Relaxed structures from a DFT study of gaseous SiF3(OSiMe3); name: trifluoro(trimethylsiloxy)silane

They can include metastable forms and fragments. An ion may have rearranged or come apart. Learned potentials proposed many of the starting structures.

The neutral form of SiF3(OSiMe3) (3 C, 3 F, 9 H, 1 O and 2 Si atoms, singlet), relaxed in ωB97X-D3(BJ):
18
pbc="F F F"
Si -1.796 -0.276 -1.851
F -2.944 -1.028 -1.067
F -0.999 -1.377 -2.661
F -2.48 0.689 -2.893
C 0.132 -1.573 0.773
Si 0.296 0.222 0.306
C -0.084 1.346 1.736
C 1.963 0.584 -0.434
O -0.848 0.542 -0.877
H 0.32 -2.228 -0.093
H -0.878 -1.793 1.154
H 0.855 -1.842 1.56
H -1.087 1.143 2.142
H -0.048 2.402 1.425
H 0.648 1.205 2.548
H 2.765 0.408 0.302
H 2.028 1.633 -0.763
H 2.154 -0.06 -1.306

The cation of SiF3(OSiMe3) (3 C, 3 F, 9 H, 1 O and 2 Si atoms, charge +1, doublet), relaxed in ωB97X-D3(BJ):
18
pbc="F F F"
Si -2.177 -0.576 -1.428
F -3.246 -1.339 -0.585
F -1.213 -1.604 -2.132
F -2.837 0.365 -2.48
C 0.405 -1.372 1.273
Si 0.074 0.248 0.482
C 0.49 1.83 1.298
C 1.599 0.197 -1.118
O -1.243 0.319 -0.434
H 0.279 -2.211 0.573
H -0.334 -1.491 2.087
H 1.411 -1.407 1.717
H -0.228 1.963 2.129
H 0.38 2.686 0.617
H 1.505 1.814 1.721
H 2.502 0.142 -0.498
H 1.365 1.156 -1.596
H 1.267 -0.719 -1.624

The anion of SiF3(OSiMe3) (3 C, 3 F, 9 H, 1 O and 2 Si atoms, charge -1, doublet), relaxed in ωB97X-D3(BJ):
18
pbc="F F F"
Si -1.748 1.693 -1.197
F -3.078 1.142 -2.072
F -0.362 2.547 -0.651
F -2.624 2.09 0.14
C 0.049 -2.2 0.124
Si 0.157 -0.325 -0.004
C 0.142 0.383 1.73
C 1.783 0.1 -0.838
O -1.122 0.165 -0.882
H 0.056 -2.657 -0.879
H -0.886 -2.5 0.625
H 0.897 -2.614 0.697
H -0.8 0.126 2.241
H 0.21 1.481 1.682
H 0.984 -0.005 2.33
H 2.643 -0.286 -0.264
H 1.876 1.193 -0.931
H 1.822 -0.334 -1.851
